Relaxed structures from a DFT study of cyclo[C(CH2)CHCHCHCH] adsorbed on Ni-terminated δ-Ni2Si(100) (axes b < a < c)

They can include metastable forms and reference structures, such as a clean host or a free molecule. Learned potentials proposed many of the starting structures, and made any amorphous part.

A slab (C6H6Ni48Si24), relaxed in rev-vdW-DF2 with the first 32 atoms held:
84
Lattice="10.2355 0 0 -0.551 10.2207 0 0 0 22.5" pbc="T T F"
Ni 0.311 1.679 6
Ni 7.85 4.234 6
Ni 5.154 6.789 6
Ni 2.457 9.344 6
Ni 4.737 0.949 6.646
Ni 2.041 3.504 6.646
Ni 9.58 6.059 6.646
Ni 6.883 8.614 6.646
Si 9.008 0.055 6.872
Si 6.311 2.61 6.872
Si 3.615 5.165 6.872
Si 0.918 7.72 6.872
Si 2.542 1.332 7.232
Si -0.155 3.887 7.232
Si 7.384 6.443 7.232
Si 4.687 8.998 7.232
Ni 8.507 2.226 7.459
Ni 5.81 4.782 7.459
Ni 3.114 7.337 7.459
Ni 0.417 9.892 7.459
Ni 6.777 0.401 8.104
Ni 4.081 2.956 8.104
Ni 1.384 5.511 8.104
Ni 8.923 8.067 8.104
Ni 0.762 2.154 8.508
Ni 8.3 4.709 8.508
Ni 5.604 7.264 8.508
Ni 2.907 9.819 8.508
Ni 9.268 0.329 9.154
Ni 6.571 2.884 9.154
Ni 3.874 5.439 9.154
Ni 1.178 7.994 9.154
Si 5.009 1.208 9.333
Si 2.283 3.763 9.254
Si 9.827 6.342 9.353
Si 7.145 8.888 9.364
Si 6.055 5.038 9.734
Si 3.366 7.603 9.718
Si 8.732 2.482 9.806
Si 0.658 10.124 9.805
Ni 2.789 1.574 9.902
Ni 0.076 4.147 9.92
Ni 7.62 6.69 9.955
Ni 4.927 9.248 9.954
Ni 7.212 0.835 10.531
Ni 9.328 8.523 10.534
Ni 4.602 3.354 10.597
Ni 1.77 6.084 10.588
Ni 5.166 6.804 11.02
Ni 0.343 1.703 11.064
Ni 7.744 4.276 11.12
Ni 2.502 9.225 11.137
Ni 2.012 3.466 11.458
Ni 4.697 0.936 11.569
Ni 9.574 5.995 11.595
Ni 6.855 8.576 11.598
Si 3.573 5.124 11.665
Si 2.509 1.276 12.209
Ni 8.477 2.189 12.235
Si 6.239 2.569 12.225
Si 0.882 7.627 12.209
Ni 0.383 9.842 12.241
Si -0.169 3.851 12.251
Si 7.362 6.402 12.281
Si 4.661 8.97 12.272
Si 8.381 10.186 12.312
Ni 5.652 4.801 12.535
Ni 3.197 7.19 12.586
Ni 6.726 0.375 12.878
Ni 8.903 7.996 12.886
Ni 3.952 2.924 12.964
Ni 1.473 5.372 12.951
C 4.633 5.06 14.389
C 3.998 6.388 14.408
C 3.577 4.078 14.678
C 2.297 4.798 14.747
C 2.588 6.207 14.677
H 4.563 7.27 14.713
H 5.627 4.926 14.842
C 3.779 2.701 14.95
H 1.951 6.99 15.088
H 2.934 2.114 15.316
H 4.765 2.362 15.283
H 1.444 4.381 15.285

A slab (C6H6Ni48Si24), relaxed in rev-vdW-DF2 with the first 32 atoms held:
84
Lattice="10.2355 0 0 -0.551 10.2207 0 0 0 22.5" pbc="T T F"
Ni 0.311 1.679 6
Ni 7.85 4.234 6
Ni 5.154 6.789 6
Ni 2.457 9.344 6
Ni 4.737 0.949 6.646
Ni 2.041 3.504 6.646
Ni 9.58 6.059 6.646
Ni 6.883 8.614 6.646
Si 9.008 0.055 6.872
Si 6.311 2.61 6.872
Si 3.615 5.165 6.872
Si 0.918 7.72 6.872
Si 2.542 1.332 7.232
Si -0.155 3.887 7.232
Si 7.384 6.443 7.232
Si 4.687 8.998 7.232
Ni 8.507 2.226 7.459
Ni 5.81 4.782 7.459
Ni 3.114 7.337 7.459
Ni 0.417 9.892 7.459
Ni 6.777 0.401 8.104
Ni 4.081 2.956 8.104
Ni 1.384 5.511 8.104
Ni 8.923 8.067 8.104
Ni 0.762 2.154 8.508
Ni 8.3 4.709 8.508
Ni 5.604 7.264 8.508
Ni 2.907 9.819 8.508
Ni 9.268 0.329 9.154
Ni 6.571 2.884 9.154
Ni 3.874 5.439 9.154
Ni 1.178 7.994 9.154
Si 2.286 3.764 9.261
Si 5.006 1.214 9.354
Si 9.832 6.343 9.364
Si 7.148 8.889 9.382
Si 6.054 5.041 9.724
Si 3.373 7.606 9.705
Si 8.733 2.486 9.807
Si 0.657 10.121 9.811
Ni 2.784 1.576 9.911
Ni 0.085 4.154 9.927
Ni 7.62 6.686 9.959
Ni 4.926 9.249 9.955
Ni 7.209 0.83 10.529
Ni 9.326 8.51 10.536
Ni 4.61 3.37 10.597
Ni 1.793 6.119 10.608
Ni 5.152 6.792 11.011
Ni 0.338 1.701 11.056
Ni 7.724 4.269 11.125
Ni 2.488 9.21 11.111
Ni 2.009 3.457 11.47
Ni 4.66 0.93 11.594
Ni 9.575 5.99 11.604
Ni 6.837 8.561 11.617
Si 3.571 5.134 11.701
Si 2.494 1.277 12.236
Ni 8.462 2.177 12.229
Si 6.22 2.559 12.207
Si -0.194 3.836 12.242
Ni 0.37 9.834 12.229
Si 7.356 6.396 12.287
Si 0.885 7.616 12.284
Si 4.64 8.978 12.277
Si 8.368 10.177 12.343
Ni 5.657 4.824 12.579
Ni 3.198 7.238 12.679
Ni 6.707 0.377 12.874
Ni 1.468 5.373 12.926
Ni 8.9 7.991 12.894
Ni 3.931 3 12.961
C 4.941 5.245 14.497
C 3.72 6.082 14.534
C 2.565 5.183 14.623
C 3.699 7.498 14.632
C 3.086 3.829 14.777
C 4.513 3.879 14.766
H 5.868 5.644 14.919
H 4.643 7.996 14.867
H 2.808 7.983 15.043
H 2.489 3.005 15.168
H 5.169 3.117 15.188
H 1.659 5.5 15.165

A slab (C6H6Ni48Si24), relaxed in rev-vdW-DF2 with the first 32 atoms held:
84
Lattice="10.2355 0 0 -0.551 10.2207 0 0 0 22.5" pbc="T T F"
Ni 0.311 1.679 6
Ni 7.85 4.234 6
Ni 5.154 6.789 6
Ni 2.457 9.344 6
Ni 4.737 0.949 6.646
Ni 2.041 3.504 6.646
Ni 9.58 6.059 6.646
Ni 6.883 8.614 6.646
Si 9.008 0.055 6.872
Si 6.311 2.61 6.872
Si 3.615 5.165 6.872
Si 0.918 7.72 6.872
Si 2.542 1.332 7.232
Si -0.155 3.887 7.232
Si 7.384 6.443 7.232
Si 4.687 8.998 7.232
Ni 8.507 2.226 7.459
Ni 5.81 4.782 7.459
Ni 3.114 7.337 7.459
Ni 0.417 9.892 7.459
Ni 6.777 0.401 8.104
Ni 4.081 2.956 8.104
Ni 1.384 5.511 8.104
Ni 8.923 8.067 8.104
Ni 0.762 2.154 8.508
Ni 8.3 4.709 8.508
Ni 5.604 7.264 8.508
Ni 2.907 9.819 8.508
Ni 9.268 0.329 9.154
Ni 6.571 2.884 9.154
Ni 3.874 5.439 9.154
Ni 1.178 7.994 9.154
Si 7.135 8.868 9.226
Si 4.989 1.236 9.339
Si 2.296 3.785 9.369
Si 9.847 6.318 9.384
Si 8.759 2.495 9.696
Si 6.049 5.006 9.816
Si 3.346 7.581 9.79
Si 0.653 10.13 9.782
Ni 2.773 1.587 9.931
Ni 7.612 6.67 9.918
Ni 4.938 9.274 9.887
Ni 0.077 4.138 9.972
Ni 4.48 3.413 10.54
Ni 1.802 5.955 10.534
Ni 9.385 8.431 10.56
Ni 7.205 0.998 10.661
Ni 0.295 1.722 11.019
Ni 2.51 9.395 11.028
Ni 7.895 4.075 11.138
Ni 5.174 6.822 11.074
Ni 6.852 8.617 11.419
Ni 4.739 0.925 11.571
Ni 2.01 3.467 11.602
Ni 9.47 6.039 11.641
Si 8.994 0.044 11.769
Ni 5.787 4.752 12.236
Ni 3.037 7.309 12.228
Si 4.644 8.951 12.187
Ni 0.419 9.865 12.207
Si 2.541 1.316 12.268
Si 6.286 2.524 12.255
Si -0.199 3.846 12.298
Si 3.54 5.095 12.311
Si 7.326 6.481 12.252
Si 0.782 7.623 12.277
Ni 8.584 2.11 12.738
Ni 4.07 2.91 12.895
Ni 1.321 5.465 12.883
Ni 6.763 0.214 12.98
Ni 8.765 8.283 12.979
C 8.809 0.863 14.601
C 9.42 2.142 14.612
H 0.275 2.192 14.639
C 8.937 9.753 14.597
C 7.387 0.606 14.849
C 7.941 8.755 14.809
C 6.629 9.426 14.86
H -0.258 9.67 14.912
H 8.903 2.955 15.132
H 6.701 1.362 15.237
H 5.73 8.931 15.223
H 8.113 7.807 15.324

A slab (C6H6Ni48Si24), relaxed in rev-vdW-DF2 with the first 32 atoms held:
84
Lattice="10.2355 0 0 -0.551 10.2207 0 0 0 22.5" pbc="T T F"
Ni 0.311 1.679 6
Ni 7.85 4.234 6
Ni 5.154 6.789 6
Ni 2.457 9.344 6
Ni 4.737 0.949 6.646
Ni 2.041 3.504 6.646
Ni 9.58 6.059 6.646
Ni 6.883 8.614 6.646
Si 9.008 0.055 6.872
Si 6.311 2.61 6.872
Si 3.615 5.165 6.872
Si 0.918 7.72 6.872
Si 2.542 1.332 7.232
Si -0.155 3.887 7.232
Si 7.384 6.443 7.232
Si 4.687 8.998 7.232
Ni 8.507 2.226 7.459
Ni 5.81 4.782 7.459
Ni 3.114 7.337 7.459
Ni 0.417 9.892 7.459
Ni 6.777 0.401 8.104
Ni 4.081 2.956 8.104
Ni 1.384 5.511 8.104
Ni 8.923 8.067 8.104
Ni 0.762 2.154 8.508
Ni 8.3 4.709 8.508
Ni 5.604 7.264 8.508
Ni 2.907 9.819 8.508
Ni 9.268 0.329 9.154
Ni 6.571 2.884 9.154
Ni 3.874 5.439 9.154
Ni 1.178 7.994 9.154
Si 9.838 6.314 9.265
Si 7.132 8.899 9.321
Si 4.989 1.231 9.363
Si 2.305 3.763 9.386
Si 0.669 10.158 9.693
Si 8.749 2.458 9.812
Si 6.044 5.025 9.786
Si 3.353 7.58 9.764
Ni 0.071 4.115 9.945
Ni 7.643 6.717 9.891
Ni 4.914 9.256 9.931
Ni 2.772 1.584 9.978
Ni 7.175 0.87 10.53
Ni 4.5 3.396 10.537
Ni 1.84 5.874 10.556
Ni 9.364 8.636 10.652
Ni 5.253 6.854 11.006
Ni 2.423 9.408 11.038
Ni 7.874 4.295 11.07
Ni 0.371 1.509 11.152
Ni 9.556 6.085 11.478
Ni 6.891 8.617 11.55
Ni 4.711 0.92 11.597
Ni 1.94 3.47 11.643
Si 0.935 7.699 11.794
Ni 3.166 7.31 12.125
Si 8.982 0.01 12.192
Ni 8.487 2.228 12.221
Ni 5.73 4.767 12.227
Si 7.329 6.41 12.195
Si 2.502 1.274 12.313
Si 6.24 2.555 12.286
Si -0.201 3.944 12.285
Si 3.478 5.061 12.286
Si 4.705 9 12.273
Ni 0.453 9.725 12.737
Ni 6.778 0.38 12.887
Ni 4.025 2.903 12.891
Ni 1.306 5.681 12.997
Ni 8.831 7.935 12.984
C 1.165 8.56 14.515
C 0.749 7.132 14.639
H 2.203 8.875 14.618
C 9.522 7.152 14.786
C 0.032 9.372 14.769
C 9.095 8.497 14.925
C 1.591 6.046 14.961
H 0.616 0.182 15.126
H 8.953 6.272 15.084
H 2.646 6.246 15.164
H 8.147 8.825 15.348
H 1.16 5.188 15.485

A slab (C6H6Ni48Si24), relaxed in rev-vdW-DF2 with the first 32 atoms held:
84
Lattice="10.2355 0 0 -0.551 10.2207 0 0 0 22.5" pbc="T T F"
Ni 0.311 1.679 6
Ni 7.85 4.234 6
Ni 5.154 6.789 6
Ni 2.457 9.344 6
Ni 4.737 0.949 6.646
Ni 2.041 3.504 6.646
Ni 9.58 6.059 6.646
Ni 6.883 8.614 6.646
Si 9.008 0.055 6.872
Si 6.311 2.61 6.872
Si 3.615 5.165 6.872
Si 0.918 7.72 6.872
Si 2.542 1.332 7.232
Si -0.155 3.887 7.232
Si 7.384 6.443 7.232
Si 4.687 8.998 7.232
Ni 8.507 2.226 7.459
Ni 5.81 4.782 7.459
Ni 3.114 7.337 7.459
Ni 0.417 9.892 7.459
Ni 6.777 0.401 8.104
Ni 4.081 2.956 8.104
Ni 1.384 5.511 8.104
Ni 8.923 8.067 8.104
Ni 0.762 2.154 8.508
Ni 8.3 4.709 8.508
Ni 5.604 7.264 8.508
Ni 2.907 9.819 8.508
Ni 9.268 0.329 9.154
Ni 6.571 2.884 9.154
Ni 3.874 5.439 9.154
Ni 1.178 7.994 9.154
Si 4.977 1.214 9.227
Si 7.157 8.881 9.338
Si 2.286 3.785 9.385
Si 9.847 6.329 9.368
Si 8.761 2.494 9.696
Si 6.035 5.031 9.782
Si 3.345 7.582 9.79
Si 0.629 10.142 9.816
Ni 2.757 1.573 9.92
Ni 7.626 6.687 9.93
Ni 4.95 9.262 9.888
Ni 0.084 4.133 9.971
Ni 1.805 5.953 10.534
Ni 9.358 8.491 10.539
Ni 4.421 3.438 10.56
Ni 7.35 0.86 10.66
Ni 7.896 4.222 11.018
Ni 5.203 6.845 11.028
Ni 0.153 1.716 11.136
Ni 2.49 9.367 11.074
Ni 4.744 0.919 11.42
Ni 2.029 3.394 11.642
Ni 9.547 6.028 11.601
Ni 6.86 8.615 11.571
Si 6.304 2.597 11.768
Ni 5.785 4.783 12.208
Ni 3.092 7.26 12.228
Si 4.646 8.953 12.189
Ni 0.391 9.868 12.235
Si 8.926 0.026 12.252
Si 2.587 1.277 12.254
Si -0.192 3.843 12.296
Si 3.527 5.024 12.277
Si 7.37 6.442 12.268
Si 0.855 7.644 12.31
Ni 8.39 2.299 12.735
Ni 1.343 5.448 12.883
Ni 8.88 8.055 12.895
Ni 6.596 0.378 12.98
Ni 4.31 2.81 12.981
C 7.145 2.463 14.596
C 5.778 3.067 14.595
C 8.388 3.144 14.605
H 8.375 4.237 14.629
C 6.967 1.029 14.847
C 4.837 2.019 14.811
C 5.579 0.746 14.863
H 5.64 4.103 14.909
H 9.228 2.675 15.125
H 7.76 0.387 15.234
H 4.585 10.042 15.23
H 3.884 2.14 15.329
